Relaxed structures: Pbam Ca2SnO4(101) on Fm-3m CaF2(110)

1 cell of Ca2SnO4(101) on 3 of CaF2(110), with [10-1] along [1-1-2]; the film is strained by +0.5% and −2.9% in the plane and +1.1% along its normal. The learned potential PET-MAD placed the film on the substrate, for up to three pairs of terminations. DFT then relaxed up to 6 Å on each side of the interface, with the rest of the substrate held and the rest of the film rigid, and the same atoms of each slab alone.

The interface (56 Ca, 60 F, 52 O and 13 Sn atoms), relaxed in r2SCAN+rVV10:
181
Lattice="3.8374 5.4269 0 -7.6747 5.4269 0 0 0 50.4" pbc="T T F"
F 0.003 1.426 6.663
F -3.834 4 6.67
F 0.003 4 6.67
F -3.835 6.853 6.663
F 0.003 6.853 6.663
F -3.834 9.427 6.67
Ca -1.916 2.713 6.85
Ca -5.753 8.14 6.85
Ca -1.916 8.14 6.85
Ca -7.673 5.427 8.521
Ca -3.836 5.427 8.521
Ca 0.001 5.427 8.521
F -5.754 4.078 8.626
F -1.916 4.078 8.626
F 1.921 4.078 8.626
F -5.754 6.775 8.625
F -1.917 6.775 8.625
F 1.921 6.775 8.625
F 0.001 1.355 10.508
Ca -1.918 2.713 10.544
Ca 1.919 2.713 10.544
F -3.836 4.071 10.509
F 0.001 4.071 10.509
F -3.836 6.782 10.508
F 0.001 6.782 10.508
Ca -1.918 8.14 10.544
F -3.836 9.498 10.509
Ca 0 0 12.438
F -1.919 1.357 12.438
F -5.756 4.07 12.438
F -1.919 4.07 12.438
F 1.919 4.07 12.438
Ca -3.837 5.427 12.438
Ca 0 5.427 12.438
F -5.756 6.784 12.438
F -1.919 6.784 12.438
F 0 1.357 14.357
Ca -1.919 2.713 14.357
Ca 1.919 2.713 14.357
F -3.837 4.07 14.357
F 0 4.07 14.357
F -3.837 6.784 14.357
F 0 6.784 14.357
Ca -1.919 8.14 14.357
F -3.837 9.497 14.357
Ca 0 0 16.276
F -1.919 1.357 16.276
F -5.756 4.07 16.276
F -1.919 4.07 16.276
F 1.919 4.07 16.276
Ca -3.837 5.427 16.276
Ca 0 5.427 16.276
F -5.756 6.784 16.276
F -1.919 6.784 16.276
F 0 1.357 18.194
Ca -1.919 2.713 18.194
Ca 1.919 2.713 18.194
F -3.837 4.07 18.194
F 0 4.07 18.194
F -3.837 6.784 18.194
F 0 6.784 18.194
Ca -1.919 8.14 18.194
F -3.837 9.497 18.194
F -1.865 1.363 20.148
F -1.933 4.064 20.12
F 1.912 4.099 20.052
Ca -7.654 5.422 20.094
Ca -0.017 5.455 20.071
F -5.751 6.769 20.052
F -1.896 9.474 20.133
Ca -3.851 5.386 20.176
F -1.99 6.773 20.174
Ca 1.898 2.728 21.873
F 0.003 4.087 21.931
F 0.022 6.862 21.933
F -3.84 9.431 21.928
F 0.131 1.31 22.102
Ca -1.881 2.735 22.115
F -3.809 4.046 22.12
Ca -1.956 8.099 22.129
F -4.083 6.7 22.206
Ca -0.048 5.55 23.737
F 1.942 3.858 23.771
F 2.035 6.604 23.909
F -2.043 6.658 23.898
F -1.965 9.487 23.935
Ca -3.849 10.654 23.9
F -1.774 4.123 23.974
Ca -3.911 5.273 24.13
F -6.005 6.563 24.819
O 0.429 5.069 25.85
O -3.057 2.672 25.855
Ca 1.563 3.175 25.865
O 3.161 4.972 26.192
Sn 1.793 6.498 26.296
Ca -1.658 4.422 26.351
O -4.021 5.366 26.642
O -0.365 2.287 26.909
Ca -6.405 5.713 27.145
O -1.474 6.593 27.264
Ca -4.202 3.146 27.66
Sn -3.321 6.981 27.717
O -5.196 7.668 27.795
O 1.468 6.407 28.344
O -2.668 8.978 28.322
O -2.059 3.956 28.602
Ca 2.681 4.381 28.72
Sn -0.897 2.358 28.983
Ca -0.573 5.722 29.181
O 0.247 0.725 29.312
O -3.203 6.576 29.728
O 0.615 3.647 29.761
O -0.51 7.928 29.997
Ca -5.516 7.037 30.192
Sn -2.385 8.469 30.421
Ca -3.116 4.408 30.609
O -4.293 8.972 30.787
O -1.482 2.36 31.055
O -5.479 4.878 31.189
O -1.103 5.31 31.439
Ca -0.305 0.281 31.619
Sn 0.008 3.682 31.831
Ca 0.323 7.081 32.042
O 1.121 2.054 32.223
O -2.184 7.91 32.474
O 1.514 4.998 32.623
O -3.38 3.838 32.873
Ca -4.537 8.343 33.056
Sn -5.281 4.342 33.267
Ca -2.186 5.772 33.476
O -3.345 10.278 33.658
O -0.559 3.691 33.911
O -4.542 6.204 34.06
O -0.166 6.636 34.31
Ca 0.632 1.607 34.49
Sn 0.945 5.007 34.702
Ca -2.577 2.98 34.913
O 2.058 3.38 35.094
O -5.084 3.809 35.345
O 2.451 6.323 35.494
O -2.442 5.164 35.744
Ca -3.599 9.669 35.927
Sn -4.343 5.668 36.138
Ca -1.249 7.098 36.347
O -6.245 6.177 36.529
O 0.378 5.017 36.782
O -3.604 7.529 36.931
O -3.066 2.534 37.181
Ca 1.57 2.932 37.361
Sn 1.883 6.333 37.573
Ca -1.64 4.306 37.784
O 2.996 4.705 37.965
O -4.147 5.135 38.216
O -0.449 2.222 38.365
O -1.497 6.479 38.593
Ca -6.515 5.633 38.819
Sn -3.411 6.973 38.976
Ca -4.115 2.983 39.184
O -5.284 7.515 39.423
O 1.284 6.359 39.636
O -2.609 8.875 39.626
O -2.166 3.867 40.042
Ca 2.488 4.284 40.235
Sn -1.06 2.225 40.461
Ca -0.743 5.632 40.626
O 0.067 0.621 40.887
O -3.112 6.501 41.037
O 0.463 3.572 41.091
O -0.55 7.764 41.558
Sn -2.425 8.479 41.627
Ca -5.493 6.907 41.825
Ca -3.174 4.387 42.093
O -4.268 8.817 42.207
O -1.681 2.41 42.513
O -5.479 4.692 42.52
O -1.219 5.168 43.007
Sn 0.084 3.615 43.134
Ca 3.568 5.457 43.217
Ca 0.323 6.808 43.462
O 0.87 1.923 43.687
O 1.435 5.001 43.724

The strained slab of Pbam Ca2SnO4(101) alone (26 Ca, 52 O and 13 Sn atoms), relaxed in r2SCAN+rVV10:
91
Lattice="3.8374 5.4269 0 -7.6747 5.4269 0 0 0 32" pbc="T T F"
O -2.828 2.666 7.011
O 0.44 5.022 6.995
Ca 1.548 3.211 7.244
Ca -1.696 4.565 7.497
Sn 1.795 6.405 7.567
O 3.087 4.85 7.696
O -0.275 2.171 8.183
O -4.147 5.323 8.196
O -1.531 6.637 8.486
Ca -6.459 5.621 8.607
Ca -4.124 3.108 8.884
Sn -3.367 6.973 9.072
O -5.243 7.676 9.134
O 1.414 6.453 9.6
O -2.685 8.941 9.666
O -2.018 3.972 9.807
Ca 2.625 4.379 10.069
Sn -0.893 2.367 10.237
Ca -0.61 5.74 10.461
O 0.208 0.723 10.656
O 0.598 3.661 11.056
O -3.184 6.566 11.065
O -0.508 7.932 11.276
Ca -5.519 7.031 11.515
Sn -2.384 8.47 11.728
Ca -3.11 4.385 11.881
O -4.301 8.963 12.103
O -1.498 2.381 12.323
O -5.489 4.881 12.486
O -1.113 5.313 12.736
Ca -0.315 0.284 12.916
Sn -0.002 3.684 13.128
Ca 0.313 7.084 13.339
O 1.111 2.057 13.52
O -2.194 7.913 13.771
O 1.504 5.001 13.92
O -3.389 3.841 14.17
Ca -4.546 8.346 14.353
Sn -5.29 4.345 14.563
Ca -2.196 5.775 14.773
O -3.354 10.281 14.955
O -0.569 3.694 15.207
O -4.551 6.207 15.356
O -0.176 6.638 15.607
Ca 0.622 1.61 15.787
Sn 0.936 5.01 15.999
Ca -2.587 2.983 16.21
O 2.049 3.383 16.391
O -5.094 3.812 16.642
O 2.441 6.326 16.791
O -2.452 5.167 17.041
Ca -3.609 9.672 17.224
Sn -4.353 5.671 17.434
Ca -1.259 7.101 17.643
O -6.254 6.18 17.826
O 0.368 5.02 18.078
O -3.614 7.532 18.227
O -3.076 2.537 18.478
Ca 1.56 2.935 18.657
Sn 1.873 6.336 18.87
Ca -1.649 4.309 19.081
O 2.986 4.708 19.262
O -4.156 5.138 19.513
O -0.459 2.225 19.662
O -1.507 6.482 19.89
Ca -6.525 5.636 20.115
Sn -3.421 6.976 20.273
Ca -4.125 2.986 20.481
O -5.294 7.518 20.719
O 1.274 6.362 20.932
O -2.619 8.878 20.923
O -2.176 3.87 21.338
Ca 2.478 4.287 21.532
Sn -1.069 2.228 21.758
Ca -0.753 5.635 21.923
O 0.057 0.624 22.184
O -3.122 6.504 22.334
O 0.453 3.575 22.388
O -0.56 7.767 22.855
Sn -2.435 8.482 22.923
Ca -5.503 6.91 23.122
Ca -3.184 4.39 23.39
O -4.278 8.82 23.503
O -1.691 2.413 23.81
O -5.489 4.695 23.816
O -1.229 5.171 24.304
Sn 0.075 3.618 24.431
Ca 3.558 5.46 24.513
Ca 0.314 6.811 24.758
O 0.86 1.926 24.984
O 1.425 5.004 25.021
